Relaxed surfaces of Zn2Ge3O8 (P4332)

Miller indices refer to the conventional cell with roughly a = 8.3 Å. A slab's termination, or an adsorbate's site, needn't be the most stable one. Unless it was free, the lattice is the bulk crystal's, which may come from another functional.

A (320) slab (60 Ge, 160 O and 40 Zn atoms), relaxed in r2SCAN:
260
Lattice="8.2166 0 0 0 29.6253 0 0 0 27.1983" pbc="T T F"
O 6.767 28.528 6.929
O 3.345 28.674 7.271
O 5.572 23.76 7.397
Zn 7.534 23.315 7.465
O 7.491 2.183 7.644
O 0.906 24.148 7.558
Ge 5.203 28.61 7.557
O 2.689 1.941 7.923
O 7.445 16.446 7.917
O 1.267 26.837 8.049
O 4.802 26.921 8.055
Ge 0.831 1.883 8.225
Zn 5.863 25.389 8.221
O 7.065 19.379 8.339
O 3.389 22.025 8.327
Zn 8.137 28.25 8.283
Ge 2.996 27.08 8.423
O 6.79 21.92 8.463
O 1.129 0.173 8.607
O 4.92 0.35 8.646
Ge 5.019 22.479 8.605
Ge 3.023 0.235 8.814
O 0.93 14.644 8.83
Zn 6.14 1.89 9.005
Ge 7.264 15.016 9.008
Ge 1.062 25.127 8.996
O 5.489 14.881 9.115
Ge 7.252 17.804 9.068
O 2.969 25.443 9.145
O 7.425 25.595 9.271
O 1.212 3.202 9.387
O 4.762 3.208 9.382
O 6.845 10.278 9.354
Zn 1.866 16.25 9.392
O 5.349 17.617 9.445
O 0.93 17.875 9.471
Ge 3.015 2.91 9.641
O 3.454 10.429 9.678
Ge 7.187 20.62 9.682
Zn 2.124 22.126 9.774
O 3.007 28.274 9.76
O 5.215 5.772 9.853
Zn 4.328 19.113 9.871
O 0.802 20.648 9.914
O 5.227 20.776 9.885
Zn 0.055 4.649 10.036
O 0.9 6.219 9.988
Ge 5.287 10.338 10
O 7.47 13.397 9.995
O 7.311 28.138 10.084
O 2.966 13.339 10.214
Ge 1.057 13.414 10.203
O 5.069 23.319 10.217
O 1.203 23.855 10.317
O 3.033 1.254 10.353
Ge 5.17 16.103 10.449
O 3.345 15.956 10.527
O 7.194 16.188 10.455
Zn 6.085 7.158 10.579
O 4.894 8.705 10.622
O 1.318 8.761 10.554
O 7.042 1.303 10.683
Zn 8.213 10.193 10.734
Zn 4.17 24.983 10.658
O 1.24 11.719 10.773
O 7.336 19.01 10.824
Ge 5.024 4.395 10.896
Ge 3.074 8.943 10.884
Ge 1.031 19.038 10.901
O 0.962 26.312 10.912
Ge 7.242 26.433 10.914
O 6.857 3.898 10.96
O 3.138 4.077 10.985
O 2.845 19.218 11
O 5.017 11.682 11.111
O 5.408 26.419 11.109
Ge 3.113 11.745 11.199
O 6.994 21.676 11.332
Zn 1.997 27.91 11.431
Ge 1.07 7.098 11.48
Zn 6.252 13.105 11.459
Ge 5.191 21.845 11.476
Ge 7.175 29.303 11.493
O 1.265 14.573 11.596
O 3.2 21.842 11.584
O 2.947 7.349 11.693
O 7.461 7.518 11.763
Ge 3.115 14.522 11.762
O 5.064 14.626 11.77
O 5.312 29.134 11.786
O 0.81 29.361 11.877
Zn 4.088 0.983 12.015
Ge 1.057 24.713 12.011
O 7.456 24.917 12.009
Zn 0.009 15.983 12.107
O 5.292 17.055 12.137
Ge 7.093 2.527 12.15
O 5.153 2.632 12.225
O 3.022 10.188 12.189
O 0.98 17.613 12.204
O 3.017 24.699 12.199
O 0.71 2.504 12.351
Zn 6.201 18.749 12.417
O 4.924 20.213 12.439
Zn 1.909 4.049 12.512
O 7.115 27.594 12.522
O 4.973 5.116 12.619
O 7.349 10.041 12.557
O 1.144 20.063 12.591
Ge 3.106 20.181 12.619
O 3.168 12.863 12.651
O 3.334 27.359 12.695
Ge 5.151 27.541 12.693
O 1.125 5.788 12.807
Zn 8.201 21.67 12.843
O 4.981 22.967 12.9
O 1.234 23.156 12.952
O 7.219 0.857 13.149
Zn 4.206 6.844 13.103
O 7.125 12.782 13.147
Ge 3.106 23.003 13.208
Ge 0.968 0.863 13.337
O 3.299 15.505 13.277
O 2.782 1.049 13.432
O 0.959 8.22 13.433
Ge 7.231 8.344 13.382
Ge 5.176 15.725 13.394
Zn 6.175 24.395 13.352
O 7.027 15.436 13.466
O 5.408 8.298 13.629
O 1.3 25.886 13.57
O 2.919 18.747 13.732
O 6.89 3.509 13.766
Zn 2.066 9.788 13.846
Ge 1.067 18.458 13.804
Ge 3.123 25.839 13.817
O 5.067 25.963 13.766
Ge 5.076 3.694 13.861
O 7.407 18.678 13.922
O 3.111 3.701 14.049
Ge 7.214 11.18 13.99
O 3.017 21.401 14.051
Zn 0.098 27.339 14.095
O 5.342 11.027 14.246
O 0.873 11.216 14.298
Zn 4.093 12.513 14.355
O 5.233 28.395 14.391
Ge 1.043 6.642 14.505
O 7.442 6.824 14.503
O 7.276 21.32 14.547
Ge 7.214 14.002 14.579
O 5.252 14.12 14.608
O 3.241 24.142 14.641
O 0.864 29.067 14.579
Zn 6.018 0.509 14.686
O 3.007 6.589 14.676
O 4.819 2.054 14.848
O 0.816 13.97 14.759
Zn 2.093 15.434 14.781
O 1.044 1.926 14.973
Ge 2.984 2.031 15.048
O 7.125 9.484 15
O 5.088 16.57 14.994
O 7.13 23.995 15.009
O 1.183 17.128 15.061
Zn 4.117 18.2 15.092
Zn 8.196 3.575 15.183
O 3.348 9.266 15.189
Ge 5.165 9.47 15.187
O 4.918 4.822 15.322
O 1.204 5.049 15.412
O 0.955 19.557 15.428
Ge 7.224 19.661 15.436
O 3.353 26.666 15.436
O 7.055 26.834 15.505
O 7.308 12.341 15.614
O 5.373 19.61 15.602
Ge 3.067 4.88 15.705
Ge 1.083 12.338 15.722
Zn 2.144 21.078 15.74
Ge 5.179 27.085 15.718
Zn 6.106 6.273 15.768
O 2.885 12.507 15.866
Ge 7.222 22.438 15.999
O 1.299 7.764 16.089
O 0.909 22.501 16.088
O 7.246 0.481 16.214
O 2.749 0.66 16.238
O 6.953 14.965 16.198
Ge 0.916 0.162 16.302
Ge 3.134 7.75 16.285
O 5.07 7.871 16.286
Ge 5.139 15.145 16.298
Ge 7.183 25.24 16.314
O 3.227 15.173 16.375
O 5.349 22.464 16.425
O 2.933 3.255 16.515
Zn 0.061 9.201 16.54
Zn 4.104 23.99 16.464
O 5.426 25.422 16.644
O 0.786 25.478 16.576
Zn 1.976 27.025 16.619
O 3.086 17.995 16.744
Ge 1.062 18.08 16.749
O 7.453 18.227 16.672
O 7.141 3.304 16.845
O 5.311 10.328 16.881
O 0.961 10.864 16.981
Ge 5.166 20.769 16.996
O 7.074 20.844 16.984
O 3.203 6.045 17.114
O 3.361 20.786 17.204
Ge 1.178 23.845 17.198
O 5.008 27.965 17.21
Zn 4.163 29.534 17.162
O 1.119 13.407 17.313
O 4.911 13.535 17.285
Zn 0.219 15.07 17.327
O 1.107 28.411 17.345
O 7.116 5.909 17.438
Zn 6.233 12.057 17.425
Ge 3.079 13.563 17.517
O 7.562 23.754 17.521
Ge 7.124 1.647 17.557
O 5.038 16.308 17.727
O 0.654 1.35 17.816
O 5.32 1.356 17.811
O 1.241 16.566 17.754
Zn 5.975 17.933 17.806
O 2.737 23.905 17.844
O 3.316 8.588 17.928
O 7.077 8.74 18.053
Ge 3.144 16.379 18.131
O 1.38 19.302 18.083
Zn 2.032 2.668 18.193
Ge 5.171 9.056 18.202
Ge 3.156 19.167 18.191
Ge 7.131 4.323 18.384
O 5.038 19.539 18.368
O 0.812 4.208 18.552
O 5.237 4.384 18.592
Ge 0.911 11.704 18.593
O 2.681 12.263 18.735
Ge 7.104 7.103 18.776
Zn 4.029 5.933 18.916
O 7.497 12.158 18.872
O 2.957 14.804 18.859
Ge 4.939 2.675 18.974
Zn 1.755 8.794 18.977
O 0.693 7.263 19.144
O 5.375 7.346 19.149
O 6.798 2.617 19.276
O 3.337 17.737 19.281
O 3.383 2.375 19.554
Ge 1.095 5.573 19.641
O 5.014 10.035 19.641
Zn 3.426 10.868 19.734
O 1.464 10.423 19.801
O 7.454 5.51 19.928
O 2.659 5.655 20.269

A (210) slab (36 Ge, 96 O and 24 Zn atoms), relaxed in r2SCAN:
156
Lattice="8.2166 0 0 0 18.3728 0 0 0 26.1175" pbc="T T F"
O 5.113 18.203 6.911
O 7.336 4.767 7.446
Zn 4.562 1.315 7.873
O 5.3 12.602 7.993
O 0.862 2.848 8.095
O 6.997 7.691 8.109
O 6.79 16.117 8.119
Ge 5.187 16.913 8.063
O 4.522 15.213 8.232
O 5.395 2.995 8.253
Ge 7.225 3.188 8.282
O 2.94 17.025 8.322
Zn 6.235 14.136 8.409
O 3.522 10.406 8.538
O 6.777 10.391 8.612
Ge 7.188 6.065 8.692
Ge 5.119 11.091 8.779
O 1.181 14.928 8.81
Zn 1.806 4.38 8.908
O 7.359 1.407 8.984
O 0.889 5.99 9.024
O 2.909 1.305 9.125
O 5.307 5.671 9.069
Ge 2.95 15.316 9.052
Ge 0.942 1.401 9.26
Zn 8.19 16.5 9.333
Ge 7.119 8.903 9.494
Zn 4.312 7.185 9.605
O 4.942 17.889 9.626
O 0.743 8.71 9.834
O 2.947 13.634 9.809
O 1.07 18.075 9.76
O 3.328 3.836 9.876
O 7.061 3.977 9.91
Ge 5.147 4.07 9.925
O 5.266 8.741 9.897
Zn 2.194 10.152 9.862
Ge 3.023 17.888 9.931
Ge 1.101 13.478 9.972
O 7.458 13.64 9.953
Zn 6.162 0.765 10.454
O 7.31 6.814 10.506
Ge 0.963 6.989 10.586
O 5.072 11.298 10.618
O 2.791 7.111 10.718
O 1.214 11.821 10.678
O 2.961 16.212 10.681
O 1.256 2.368 10.76
Ge 3.1 2.259 10.93
O 5.034 2.362 10.902
Zn 4.176 12.903 11.136
O 7.374 16.061 11.119
O 6.991 9.499 11.428
O 3.197 0.483 11.487
Zn 8.189 3.697 11.503
Ge 5.188 9.656 11.523
O 5.242 4.74 11.687
O 0.96 5.307 11.692
O 3.175 9.615 11.682
O 0.996 14.156 11.708
Ge 7.168 14.274 11.657
O 5.369 14.262 11.876
O 7.078 0.335 12.057
Zn 6.163 6.454 12.052
O 4.892 7.877 12.333
Zn 2.088 15.713 12.345
O 1.098 7.704 12.421
Ge 3.084 7.839 12.459
O 7.454 12.628 12.54
O 3.279 3.007 12.566
Ge 1.039 12.367 12.562
O 6.988 2.925 12.744
Ge 5.153 3.233 12.747
O 2.998 12.379 12.683
Ge 7.237 17.005 12.689
Zn 8.165 9.265 12.904
O 5.329 16.854 12.887
O 0.873 17.044 12.967
O 4.981 10.515 13.151
O 1.221 10.705 13.231
Zn 4.056 18.294 13.214
Ge 1.044 5.954 13.37
O 2.879 6.261 13.373
Ge 3.129 10.554 13.428
O 7.106 15.18 13.434
O 7.387 6.179 13.552
O 3.345 14.932 13.577
Ge 5.147 15.192 13.556
Ge 7.192 1.348 13.658
O 5.207 1.483 13.696
O 0.784 1.31 13.784
Zn 6.197 11.847 13.773
Zn 2.055 2.732 14.066
O 2.969 8.851 14.061
O 1.261 13.297 14.242
O 5.068 3.879 14.426
O 1.134 4.446 14.43
O 5.104 13.404 14.41
O 7.283 17.944 14.435
Ge 3.06 13.285 14.46
Zn 4.081 5.49 14.615
O 7.305 8.703 14.631
Ge 1.079 17.903 14.595
O 2.883 18.06 14.69
O 3.266 11.499 14.998
Zn 0.068 14.656 14.982
O 0.925 6.824 15.216
Ge 7.209 6.928 15.187
O 6.899 2.075 15.399
O 5.364 6.819 15.357
O 7.069 11.347 15.437
O 5.323 15.739 15.44
Ge 5.071 2.198 15.532
O 0.964 16.261 15.499
O 3.201 2.373 15.612
Zn 2.054 8.422 15.663
Ge 5.209 14.082 16.145
O 1.158 0.445 16.22
Ge 1.038 5.116 16.193
O 2.952 5.209 16.208
O 7.436 5.351 16.241
Ge 7.131 9.671 16.186
O 3.349 13.919 16.164
O 4.851 0.476 16.284
O 7.056 13.926 16.308
Zn 6.303 17.408 16.256
O 5.178 9.484 16.357
Zn 0.204 2.002 16.512
O 0.833 9.67 16.492
Ge 3.011 0.284 16.624
Zn 4.081 11.059 16.785
Ge 5.05 7.786 16.858
O 1.199 3.515 17.048
O 7.017 7.882 16.993
O 4.997 3.196 17.094
O 3.251 7.779 17.134
Ge 7.059 12.243 17.065
Zn 5.914 4.806 17.21
O 5.289 12.631 17.307
Ge 1.01 16.469 17.339
Ge 3.079 3.122 17.426
O 2.669 17.169 17.505
O 7.63 17.154 17.579
Zn 2.127 13.424 17.709
Ge 3.117 5.999 17.836
O 7.048 10.534 17.795
O 1.286 6.191 17.864
O 0.414 12.346 17.886
O 2.889 1.495 18.009
O 4.971 6.338 18.022
O 2.681 11.442 17.998
Ge 1.079 10.646 18.054
O 1.192 14.957 18.125
Zn 0.454 7.872 18.245
O 3.228 4.419 18.672
O 1.005 9.356 19.207

A (310) slab (48 Ge, 128 O and 32 Zn atoms), relaxed in r2SCAN with the first 89 atoms held:
208
Lattice="8.2166 0 0 0 25.9831 0 0 0 26.6446" pbc="T T F"
O 7.307 4.453 11.101
O 1.244 9.152 11.29
O 4.918 22.211 11.324
O 0.923 2.467 11.425
O 1.131 21.954 11.425
Ge 7.16 2.589 11.462
Ge 3.051 9.104 11.519
Ge 7.219 15.618 11.481
Ge 3.111 22.057 11.5
O 5.031 9.226 11.556
O 5.24 15.722 11.556
O 5.353 2.541 11.691
O 0.81 15.464 11.657
O 3.199 7.239 11.88
O 7.294 13.707 12.008
Ge 0.997 0.621 12.15
Ge 1.057 13.632 12.112
Zn 2.033 16.902 12.114
Ge 1.027 20.099 12.121
O 7.407 0.85 12.198
Zn 2.075 3.924 12.153
Zn 0.021 10.38 12.167
O 2.91 20.38 12.183
Zn 8.196 23.411 12.153
O 2.977 0.584 12.272
O 2.864 13.807 12.266
O 7.361 20.318 12.309
O 7.072 6.994 12.372
O 4.964 24.727 12.546
O 5.017 17.957 12.638
O 1.199 24.853 12.609
O 5.253 11.432 12.696
Ge 7.19 5.215 12.752
Ge 3.081 24.665 12.827
O 0.909 11.924 12.942
O 1.145 18.449 12.884
O 5.307 5.028 12.97
O 0.855 5.153 13.033
O 2.963 22.887 13.208
O 7.085 3.314 13.308
O 3.253 9.563 13.27
O 6.972 16.073 13.314
O 3.299 3.048 13.382
Ge 5.106 3.276 13.43
Zn 4.087 6.469 13.426
O 7.018 9.5 13.396
Zn 4.129 19.501 13.413
Zn 6.183 25.957 13.426
Ge 5.135 9.781 13.458
Zn 6.141 12.978 13.466
Ge 5.165 16.249 13.468
O 3.185 16.174 13.571
O 7.307 22.641 13.7
O 1.244 1.357 13.889
O 4.918 14.416 13.923
O 1.131 14.159 14.023
O 0.923 20.655 14.023
Ge 3.051 1.309 14.117
Ge 7.219 7.823 14.079
Ge 3.111 14.262 14.098
Ge 7.16 20.777 14.061
O 5.031 1.431 14.155
O 5.24 7.927 14.155
O 0.81 7.669 14.255
O 5.353 20.729 14.289
O 3.199 25.428 14.478
O 7.294 5.912 14.607
Ge 1.057 5.837 14.71
Zn 2.033 9.107 14.712
Ge 1.027 12.304 14.72
Ge 0.997 18.81 14.748
Zn 0.021 2.585 14.765
O 2.91 12.585 14.782
Zn 8.196 15.616 14.752
O 7.407 19.038 14.796
Zn 2.075 22.112 14.752
O 2.864 6.012 14.864
O 7.361 12.523 14.907
O 2.977 18.772 14.87
O 7.072 25.182 14.97
O 4.964 16.932 15.145
O 5.017 10.162 15.236
O 1.199 17.058 15.207
O 5.253 3.637 15.294
Ge 3.081 16.87 15.426
Ge 7.19 23.404 15.35
O 0.909 4.129 15.54
O 1.145 10.654 15.482
O 5.307 23.216 15.569
Zn 7.673 0.152 7.431
O 5.731 0.658 7.429
O 0.883 1.186 7.744
O 6.874 24.443 7.656
O 3.359 25.018 7.829
O 6.812 5.53 8.063
Ge 5.018 25.152 8.219
O 3.408 5.623 8.358
Zn 5.849 2.139 8.529
O 7.45 12.137 8.497
Ge 5.236 5.449 8.657
O 0.873 10.07 8.733
O 1.228 3.712 8.803
O 4.805 3.688 8.765
O 0.801 23.31 8.98
Ge 7.167 23.331 9.029
Ge 2.982 3.873 9.136
O 5.45 10.285 9.104
Ge 7.222 10.425 9.056
O 5.265 23.427 9.075
O 7.408 21.519 9.277
Zn 2.157 24.775 9.277
Ge 1.018 1.837 9.371
Zn 8.174 5.107 9.396
O 7.414 8.546 9.515
O 2.925 2.117 9.552
Ge 1.008 8.441 9.636
Ge 1.059 21.58 9.631
O 7.357 2.159 9.692
O 1.191 6.638 9.742
O 2.919 8.36 9.653
Zn 1.816 11.448 9.737
O 2.819 21.595 9.679
O 7.089 14.831 9.784
O 4.981 6.51 10.047
Ge 7.228 13.107 10
Zn 7.504 18.785 9.998
O 5.556 19.158 10.006
O 5.078 25.748 9.989
Ge 3.078 6.565 10.173
O 1.157 0.229 10.286
O 5.315 12.783 10.281
O 0.854 19.752 10.276
O 0.922 12.966 10.406
O 3.299 17.314 10.602
O 2.982 4.78 10.693
O 6.874 17.224 10.728
Zn 6.047 20.842 10.744
Zn 4.133 1.254 10.843
Zn 6.198 7.804 10.84
O 3.294 10.829 10.76
Ge 5.13 11.027 10.77
O 7.137 11.094 10.788
O 6.994 23.926 10.758
Ge 4.976 17.65 10.869
Ge 5.125 24.045 10.856
O 3.178 23.989 10.973
Zn 4.327 14.127 11.119
O 0.867 23.428 15.483
O 3.243 1.717 15.891
O 6.944 8.296 15.904
Zn 4.132 11.697 15.911
O 2.953 15.118 15.87
Ge 5.15 21.431 15.919
O 7.038 21.543 15.921
O 7.026 1.764 16.093
O 3.203 8.426 16.14
Ge 5.125 8.441 16.076
Zn 6.234 18.263 16.082
O 3.315 21.378 16.056
Zn 4.082 24.718 16.14
Ge 5.123 2.057 16.223
O 7.221 14.888 16.244
Zn 6.205 5.147 16.266
O 1.102 6.47 16.541
O 4.9 6.619 16.542
Ge 3.097 19.545 16.539
O 1.33 19.577 16.478
Ge 7.057 0.023 16.557
O 0.927 12.916 16.592
Ge 7.192 13.022 16.644
O 5.3 0.142 16.821
Ge 3.068 6.587 16.753
O 5.33 12.96 16.769
O 4.937 19.788 16.832
O 0.653 0.144 16.942
Zn 0.19 8.054 17.045
Ge 1.104 24.378 16.955
Zn 1.765 1.638 17.055
O 3.272 17.713 17.118
O 7.483 24.18 17.226
Ge 0.891 4.547 17.324
O 3.045 11.005 17.372
Ge 1.017 11.105 17.398
O 7.408 11.257 17.367
O 2.69 4.995 17.538
O 2.706 24.282 17.48
Zn 1.893 14.461 17.553
O 7.468 4.893 17.701
O 6.589 17.262 17.664
O 5.012 9.14 17.782
O 4.987 2.625 17.878
O 1.203 9.357 17.905
Ge 7.281 15.592 17.934
Zn 4.704 16.908 17.991
O 1.436 3.025 18.224
Zn 3.429 3.439 18.23
Ge 3.114 9.092 18.212
O 2.943 7.369 18.417
Zn 5.942 10.657 18.394
O 7.046 13.688 18.406
O 0.725 15.724 18.351
Ge 5.148 13.614 18.476
O 3.318 13.572 18.602
O 5.399 15.367 18.78
O 1.335 11.874 19.036
Ge 3.109 11.743 19.087
O 4.995 12.031 19.391
O 3.312 10.048 19.712

A (100) slab (24 Ge, 64 O and 16 Zn atoms), relaxed in r2SCAN:
104
Lattice="8.2166 0 0 0 8.2166 0 0 0 30.4151" pbc="T T F"
O 3.641 6.99 7.165
Zn 2.528 5.558 7.275
O 2.629 3.648 7.532
O 7.701 3.614 7.493
O 6.956 6.98 7.764
O 1.054 1.244 7.939
Ge 5.144 7.15 8.003
Ge 1.051 2.933 8.068
O 5.402 5.169 8.133
O 5.221 0.752 8.173
Ge 7.228 5.188 8.188
O 0.871 5.605 8.259
Zn 8.203 8.209 8.819
Zn 4.088 3.93 8.851
O 1.155 3.396 9.825
Ge 5.146 1.06 9.909
O 4.854 7.2 9.93
O 7.398 5.259 10.023
Ge 1.025 5.287 10.111
O 3.251 0.847 10.224
O 6.98 0.809 10.234
O 4.989 2.851 10.176
O 2.971 5.366 10.156
O 1.237 7.204 10.155
Ge 2.998 7.309 10.405
Zn 1.946 2.087 11.021
Zn 6.095 6.148 11.14
O 1.225 5.038 11.929
Ge 7.202 0.988 12.037
O 5.233 1.115 11.986
O 4.935 4.873 12.012
Ge 5.145 3.059 12.088
O 6.957 2.886 12.189
O 3.163 3.159 12.213
Ge 3.079 5.116 12.198
O 3.232 6.957 12.152
O 0.788 1.145 12.27
O 7.045 7.336 12.338
Zn 8.177 4.108 13.094
Zn 4.16 0.051 13.27
O 4.903 2.906 13.988
O 2.966 4.916 13.999
O 7.283 0.904 14.058
O 2.834 1.186 14.064
Ge 7.202 7.136 14.147
Ge 1.021 0.994 14.164
Ge 3.096 3.043 14.207
O 1.104 2.957 14.274
O 0.857 7.396 14.278
O 7.331 5.331 14.354
O 5.326 7.256 14.405
Zn 6.154 2.068 15.227
Zn 2.063 6.176 15.188
O 2.89 3.148 16.01
O 0.886 1.223 16.061
O 7.36 3.288 16.137
O 7.112 7.066 16.141
Ge 5.121 7.152 16.208
Ge 1.015 3.028 16.268
Ge 7.196 5.102 16.251
O 5.25 0.807 16.416
O 0.934 5.012 16.357
O 5.383 5.294 16.351
O 3.313 7.014 16.427
Zn 4.056 4.159 17.145
Zn 0.04 -0.001 17.321
O 1.172 3.228 18.077
O 7.429 5.253 18.145
Ge 5.137 1.007 18.217
O 1.259 6.994 18.226
O 5.054 7.268 18.202
O 4.985 2.849 18.263
Ge 3.072 7.168 18.327
O 3.282 0.764 18.403
Ge 1.015 5.096 18.378
O 2.983 5.224 18.429
O 6.992 0.93 18.487
Zn 2.121 2.039 19.275
Zn 6.27 6.195 19.395
Ge 5.218 3.201 20.01
O 1.237 4.918 20.181
O 4.966 4.956 20.191
O 3.228 6.96 20.239
Ge 7.192 1.179 20.304
O 5.246 1.258 20.26
O 6.98 3.096 20.26
O 0.819 1.151 20.392
O 3.363 3.092 20.485
Ge 3.071 5.169 20.506
O 7.062 7.505 20.59
Zn 0.014 4.1 21.596
Zn 4.129 8.039 21.564
Ge 0.989 1.08 22.227
O 7.346 1.497 22.156
O 2.996 4.861 22.242
O 2.815 1.061 22.282
Ge 7.166 7.042 22.347
Ge 3.073 3.042 22.412
O 7.162 5.352 22.476
O 1.261 2.872 22.651
O 0.516 7.722 22.922
O 5.587 7.756 22.883
Zn 5.688 1.45 23.14
O 4.576 2.882 23.25
